Relaxed surfaces of AlTlAs2 (P-4m2)

Miller indices refer to the conventional cell with roughly a = 4.2 Å, c = 6.0 Å. A slab's termination, or an adsorbate's site, needn't be the most stable one. Unless it was free, the lattice is the bulk crystal's, which may come from another functional.

A (001) slab (6 Al, 12 As and 6 Tl atoms), relaxed in r2SCAN+rVV10:
24
Lattice="5.9171 0 0 0 5.9171 0 0 0 32.2615" pbc="T T F"
Tl 2.959 0 8.35
As 4.732 1.773 8.745
As 1.185 4.144 8.745
Al 0 0 10.157
Al 2.959 2.959 10.157
As 1.511 1.447 11.496
As 4.406 4.47 11.496
Tl 0 2.959 13.094
Tl 2.959 0 13.21
As 4.463 1.504 14.811
As 1.454 4.413 14.811
Al 0 0 16.131
Al 2.959 2.959 16.131
As 1.504 1.454 17.451
As 4.413 4.463 17.451
Tl 0 2.959 19.051
Tl 2.959 0 19.167
As 4.47 1.511 20.766
As 1.447 4.406 20.766
Al 0 0 22.104
Al 2.959 2.959 22.104
As 1.773 1.185 23.517
As 4.144 4.732 23.517
Tl 0 2.959 23.912

A (213) slab (8 Al, 16 As and 8 Tl atoms), relaxed in r2SCAN+rVV10 with the first 12 atoms held:
32
Lattice="8.394 0 0 2.0855 9.1203 0 0 0 25.0594" pbc="T T F"
Al 2.138 7.189 10.828
Tl 6.335 7.189 10.828
As 4.116 8.656 11.052
As 8.553 8.601 11.284
Tl 4.249 3.827 12.189
Al 8.446 3.827 12.189
As 2.03 5.294 12.414
As 6.468 5.239 12.646
Tl 2.164 0.465 13.551
Al 6.361 0.465 13.551
As 8.339 1.932 13.775
As 4.382 1.877 14.007
Tl 8.4 5 7.188
As 4.074 8.252 7.526
As 5.913 6.643 8.155
As 2.283 6.693 8.402
Al 4.104 5.133 8.708
Al 2.011 1.203 9.337
As 4.047 2.788 9.482
As 8.74 3.098 9.694
Tl 6.5 1.728 9.799
Al 6.344 6.226 14.927
Tl 1.967 5.88 15.337
As 4.312 7.557 15.393
As 8.163 7.934 15.35
Al 6.072 9.043 16.1
Al 4.698 3.047 16.179
Tl 8.743 3.291 16.156
As 6.47 4.606 16.783
Tl 7.062 0.786 17.526
As 2.705 3.392 17.559
As 4.092 1.38 18.009

A (101) slab (5 Al, 10 As and 5 Tl atoms), relaxed in r2SCAN+rVV10 with the first 7 atoms held:
20
Lattice="4.184 0 0 0 7.2769 0 0 0 29.0461" pbc="T T F"
As 0 0.183 11.576
Al 0 0.06 14.046
Tl 2.092 3.698 14.046
As 2.092 1.139 14.805
As 0 5.055 15
Tl 2.092 1.293 17.47
Al 0 4.931 17.47
Tl 2.092 1.45 6.345
As 2.092 6.085 7.809
Al 0 4.752 7.933
As 0 2.396 8.216
Tl 2.092 6.148 10.53
Al 0 2.463 10.625
As 2.092 3.57 11.4
As 0 2.695 18.388
As 2.092 5.929 18.373
Al 0 3.556 20.674
As 2.092 5.045 20.703
Tl 2.092 0.45 21.54
As 0 1.853 22.421

A (110) slab (10 Al, 20 As and 10 Tl atoms), relaxed in r2SCAN+rVV10:
40
Lattice="5.9171 0 0 0 11.9077 0 0 0 29.1927" pbc="T T F"
As 2.198 1.998 7.245
As 3.719 3.955 7.245
Tl 0 8.931 7.885
Tl 0 2.977 8.492
Al 2.687 0.608 9.198
Al 3.23 5.346 9.198
As 4.569 7.252 9.952
As 1.349 10.609 9.952
As 4.662 1.359 10.298
As 1.255 4.595 10.298
Tl 2.959 8.931 11.39
Tl 2.959 2.977 11.687
Al 5.835 6.054 11.715
Al 0.082 11.807 11.715
As 1.505 7.341 13.071
As 4.412 10.521 13.071
As 1.512 1.291 13.167
As 4.405 4.663 13.167
Al 3.041 0 14.596
Tl 0 2.977 14.604
Al 2.877 5.954 14.596
Tl 0 8.931 14.589
As 4.405 7.245 16.026
As 1.512 10.617 16.026
As 4.412 1.387 16.122
As 1.505 4.567 16.122
Al 0.082 0.1 17.477
Al 5.835 5.853 17.477
Tl 2.959 8.931 17.506
Tl 2.959 2.977 17.803
As 1.255 7.313 18.895
As 4.662 10.549 18.895
As 1.349 1.298 19.24
As 4.569 4.655 19.24
Al 3.23 6.561 19.995
Al 2.687 11.3 19.995
Tl 0 8.931 20.701
Tl 0 2.977 21.307
As 3.719 7.952 21.947
As 2.198 9.909 21.947

A (210) slab (14 Al, 28 As and 14 Tl atoms), relaxed in r2SCAN+rVV10:
56
Lattice="9.3557 0 0 0 11.9077 0 0 0 27.498" pbc="T T F"
Tl 2.308 3.402 7.138
As 6.895 6.106 7.297
As 9.074 5.171 7.934
As 7.124 10.812 7.871
Tl 3.549 7.957 8.384
Tl 7.737 8.367 8.738
As 1.152 1.321 9.044
As 0.821 7.111 8.996
Al 5.531 5.931 9.336
Al 8.571 11.845 9.504
Al 5.596 11.517 9.595
As 3.488 4.618 9.709
As 3.452 10.51 9.923
Tl 8.92 3.301 9.97
As 6.679 1.448 10.844
Al 1.825 5.999 10.998
As 6.559 7.371 11.008
Al 1.872 0.156 11.07
Tl 4.654 3.199 11.689
As 9.24 10.72 11.66
Tl 4.681 9.089 11.904
As 0.069 4.732 12.193
Al 7.541 0.155 12.807
As 2.952 1.471 12.817
As 2.815 7.381 12.764
Al 7.444 6.054 12.856
Tl 0.794 8.927 13.529
As 5.546 4.757 13.708
As 5.681 10.711 13.79
Tl 1.077 2.973 13.969
Al 3.782 0.1 14.642
As 8.412 1.427 14.734
Al 3.685 6.108 14.691
As 8.275 7.425 14.681
As 1.802 10.686 15.305
Tl 6.546 3.135 15.594
As 1.987 4.766 15.838
Tl 6.573 9.153 15.809
Al 9.354 6.109 16.428
Al 0.046 0.045 16.5
As 4.668 1.417 16.49
As 4.548 7.401 16.654
Tl 2.307 9.255 17.528
As 7.774 4.557 17.575
As 7.738 10.572 17.789
Al 5.631 5.564 17.903
Al 2.656 5.891 17.994
Al 5.696 11.885 18.162
As 1.05 1.158 18.502
As 0.72 7.275 18.454
Tl 3.49 2.413 18.76
Tl 7.677 2.003 19.114
As 4.103 4.858 19.626
As 2.153 11.125 19.564
As 4.331 0.152 20.201
Tl 8.918 9.356 20.36

A (114) slab (8 Al, 16 As and 8 Tl atoms), relaxed in r2SCAN+rVV10:
32
Lattice="5.9171 0 0 0 13.2474 0 0 0 24.735" pbc="T T F"
Tl 3.371 10.371 6.974
As 4.994 0.033 7.489
As 4.438 4.377 8.047
Al 5.635 2.25 8.366
As 0.945 11.762 8.364
Al 2.955 13.145 9.118
Tl 5.576 6.441 9.323
As 1.762 2.004 9.574
As 4.287 8.813 9.569
Al 5.857 10.609 10.343
Tl 3.091 4.17 10.426
As 4.32 12.423 11.022
As 1.497 6.143 11.272
Tl 5.882 1.288 11.519
Al 3.032 8.102 11.58
As 1.531 9.973 12.163
As 4.489 3.373 12.572
Al 0.073 5.245 13.155
Tl 2.923 12.058 13.216
As 4.456 7.203 13.463
As 1.361 0.923 13.713
Tl 0.132 9.176 14.309
Al 2.899 2.737 14.392
As 1.328 4.533 15.166
As 4.721 11.342 15.161
Tl 2.617 6.906 15.412
Al 5.914 0.201 15.617
As 3.903 1.585 16.371
Al 2.677 11.096 16.369
As 1.48 8.97 16.688
As 2.035 0.066 17.246
Tl 0.412 2.976 17.761

A (112) slab (7 Al, 14 As and 7 Tl atoms), relaxed in r2SCAN+rVV10:
28
Lattice="5.9171 0 0 0 8.394 0 0 0 27.2293" pbc="T T F"
As 1.539 8.251 6.942
As 1.236 4.393 7.196
Tl 2.613 2.169 7.7
Al 2.624 6.275 7.859
Tl 0.115 0.053 9.241
As 4.541 6.213 9.337
Al 0.093 4.228 9.372
As 4.53 2.254 9.556
As 1.571 4.117 11.377
Al 3.046 2.125 11.541
As 1.508 0.182 11.587
Tl 3.011 6.374 11.555
As 4.533 2.034 13.502
Al 0.086 0.052 13.615
Tl 0.113 4.249 13.615
As 4.533 6.464 13.727
As 1.508 8.316 15.642
Tl 3.011 2.124 15.674
Al 3.046 6.373 15.688
As 1.571 4.381 15.852
As 4.53 6.244 17.673
As 4.541 2.285 17.893
Al 0.093 4.27 17.857
Tl 0.115 0.051 17.988
Al 2.624 2.223 19.37
Tl 2.613 6.329 19.53
As 1.236 4.105 20.033
As 1.539 0.247 20.287

A (100) slab (4 Al, 8 As and 4 Tl atoms), relaxed in r2SCAN+rVV10 with the first 8 atoms held:
16
Lattice="4.184 0 0 0 5.9538 0 0 0 29.044" pbc="T T F"
Al 0 0 11.384
As 2.092 1.319 11.384
Tl 2.092 2.977 13.476
As 0 4.635 13.476
Al 0 0 15.568
As 2.092 1.319 15.568
Tl 2.092 2.977 17.66
As 0 4.635 17.66
As 2.092 1.434 6.871
Al 0 0.379 7.65
Tl 2.092 2.898 9.167
As 0 4.58 9.336
As 2.092 1.285 19.76
Al 0 5.91 19.801
Tl 2.092 3.369 21.382
As 0 4.825 22.008

A (211) slab (7 Al, 14 As and 7 Tl atoms), relaxed in r2SCAN+rVV10 with the first 12 atoms held:
28
Lattice="7.2769 0 0 -2.4656 8.0237 0 0 0 25.6074" pbc="T T F"
As 7.154 0.074 10.77
As -1.079 3.92 10.872
Tl 3.638 3.273 11.267
Al 2.406 7.284 11.267
As 2.282 5.177 12.555
As 3.792 0.999 12.657
Tl 1.233 0.352 13.052
Al 0 4.364 13.052
As -0.123 2.256 14.34
As -1.079 6.102 14.442
Al 4.871 1.443 14.837
Tl 3.638 5.454 14.837
As 4.513 6.677 7.04
As 6.664 1.119 7.145
Tl 4.143 1.383 7.987
Al 2.671 5.574 8.231
As 2.31 3.189 8.811
As 1.071 7.049 9.19
Al 0.033 2.126 9.424
Tl -1.466 6.092 9.368
Al -0.988 3.824 16.181
As 3.932 3.181 16.32
As 2.596 7.508 16.287
Al 0.381 6.536 16.419
Tl 1.414 1.526 17.368
As 0.371 4.621 18.018
As -0.962 6.66 18.434
Tl 3.526 5.53 18.562

A (102) slab (12 Al, 24 As and 12 Tl atoms), relaxed in r2SCAN+rVV10 with the first 20 atoms held:
48
Lattice="8.368 0 0 0 10.2699 0 0 0 28.9536" pbc="T T F"
As 2.092 0.807 11.913
As 6.276 0.807 11.913
Tl 2.092 3.473 12.051
Tl 6.276 3.473 12.051
Al 0 6.903 13.264
Al 4.184 6.903 13.264
As 0 4.434 13.402
As 4.184 4.434 13.402
As 2.092 7.668 14.339
As 6.276 7.668 14.339
Tl 2.092 0.064 14.477
Tl 6.276 0.064 14.477
Al 0 3.494 15.69
Al 4.184 3.494 15.69
As 0 1.025 15.827
As 4.184 1.025 15.827
As 2.092 4.259 16.765
As 6.276 4.259 16.765
Tl 2.092 6.925 16.902
Tl 6.276 6.925 16.902
Tl 2.092 0.198 8.214
As 4.812 0.693 8.524
As 7.74 0.693 8.524
Tl 2.092 7.05 8.667
Al 4.25 2.972 9.054
Al 8.302 2.972 9.054
As 2.092 4.139 9.337
As 6.276 4.354 9.359
Tl 6.276 6.988 10.258
As 0.308 7.765 10.941
As 3.876 7.765 10.941
Al 4.228 10.23 10.861
Al 8.324 10.23 10.861
As 4.228 8.065 18.044
As 8.324 8.065 18.044
Al 4.199 0.236 18.166
Al 8.353 0.236 18.166
As 6.276 0.898 19.394
As 2.092 0.559 19.49
Tl 6.276 3.718 19.489
Tl 2.092 3.622 19.711
Al 0.493 7.309 20.234
Al 3.691 7.309 20.234
As 4.387 5.19 21.192
As 8.165 5.19 21.192
As 2.092 8.966 21.185
As 6.276 6.672 21.615
Tl 6.276 9.861 22.034

A (102) slab (12 Al, 24 As and 12 Tl atoms), relaxed in r2SCAN+rVV10 with the first 20 atoms held:
48
Lattice="8.368 0 0 0 10.2699 0 0 0 28.9536" pbc="T T F"
As 2.092 0.807 11.913
As 6.276 0.807 11.913
Tl 2.092 3.473 12.051
Tl 6.276 3.473 12.051
Al 0 6.903 13.264
Al 4.184 6.903 13.264
As 0 4.434 13.402
As 4.184 4.434 13.402
As 2.092 7.668 14.339
As 6.276 7.668 14.339
Tl 2.092 0.064 14.477
Tl 6.276 0.064 14.477
Al 0 3.494 15.69
Al 4.184 3.494 15.69
As 0 1.025 15.827
As 4.184 1.025 15.827
As 2.092 4.259 16.765
As 6.276 4.259 16.765
Tl 2.092 6.925 16.902
Tl 6.276 6.925 16.902
Tl 2.092 0.285 8.219
As 4.822 0.692 8.522
As 7.73 0.692 8.522
Tl 2.092 7.051 8.643
Al 4.267 2.989 9.046
Al 8.285 2.989 9.046
As 2.092 4.127 9.313
As 6.276 4.376 9.349
Tl 6.276 7.029 10.252
As 0.321 7.757 10.932
As 3.863 7.757 10.932
Al 4.227 10.22 10.875
Al 8.325 10.22 10.875
As 4.226 8.062 18.039
As 8.326 8.062 18.039
Al 4.202 0.235 18.176
Al 8.35 0.235 18.176
As 6.276 0.93 19.384
As 2.092 0.549 19.501
Tl 6.276 3.754 19.505
Tl 2.092 3.625 19.736
Al 0.454 7.297 20.244
Al 3.73 7.297 20.244
As 4.391 5.175 21.204
As 8.161 5.175 21.204
As 2.092 8.937 21.184
As 6.276 6.676 21.712
Tl 6.276 9.854 22.017

A (311) slab (8 Al, 16 As and 8 Tl atoms), relaxed in r2SCAN+rVV10 with the first 12 atoms held:
32
Lattice="7.2769 0 0 -0.06 11.0893 0 0 0 24.3731" pbc="T T F"
As 4.688 7.21 10.356
Al 2.406 6.327 10.715
As 3.732 10.989 11.075
Tl 1.173 10.287 11.361
As 2.282 4.04 11.647
Al 0 3.157 12.007
As 1.326 7.819 12.366
Tl 6.044 7.117 12.653
As 7.154 0.87 12.939
Al 4.811 11.076 13.298
As 6.198 4.649 13.658
Tl 3.638 3.947 13.944
As 3.46 10.377 7.226
As 2.581 1.563 7.528
Tl 1.587 8.694 7.973
As 1.652 6.097 8.336
Al 0.424 1.377 8.641
Tl 6.471 5.656 9.131
As 6.932 10.221 9.057
Al 4.594 9.573 9.36
As 6.23 3.035 9.729
Tl 3.543 2.327 9.958
As 4.88 8.821 14.376
Al 2.584 7.934 14.559
As 3.869 1.449 14.933
Al 6.166 2.168 14.995
Al 0.545 4.694 15.605
As 2.698 5.746 15.708
Tl 1.415 0.524 15.949
Tl 6.698 7.412 16.212
As 1.635 9.093 16.512
As 0.128 2.703 16.949

A (312) slab (9 Al, 18 As and 9 Tl atoms), relaxed in r2SCAN+rVV10 with the first 12 atoms held:
36
Lattice="8.394 0 0 0.052 10.2698 0 0 0 24.2099" pbc="T T F"
As 0.107 0.939 10.827
Tl 4.197 3.409 10.896
Al 8.394 3.409 10.896
As 4.064 0.744 10.965
As 6.416 4.359 12.036
Tl 2.112 6.829 12.105
Al 6.309 6.829 12.105
As 1.978 4.164 12.174
As 4.33 7.779 13.245
Al 4.223 10.249 13.314
Tl 8.42 10.249 13.314
As 8.287 7.584 13.383
As 7.165 0.89 7.177
As 1.24 0.555 7.3
Tl 0.087 7.389 7.422
Tl 2.014 3.038 7.882
Al 6.66 3.139 8.028
As 4.431 4.299 8.231
As 8.414 4.612 8.735
Al 4.357 6.664 9.12
As 2.21 7.719 9.521
Tl 6.315 10.192 9.628
As 6.526 7.484 9.711
Al 2.102 10.221 9.685
As 2.209 0.98 14.419
As 6.082 0.687 14.645
Al 2.071 3.53 14.578
Tl 6.309 3.616 14.676
Al 6.046 8.583 15.028
Al 8.336 6.502 15.734
As 4.024 3.671 16.024
As 0.176 4.09 15.988
Tl 4.165 6.263 16.347
Tl 2.127 9.486 16.293
As 6.464 7.482 17.061
As 1.777 7.216 17.326
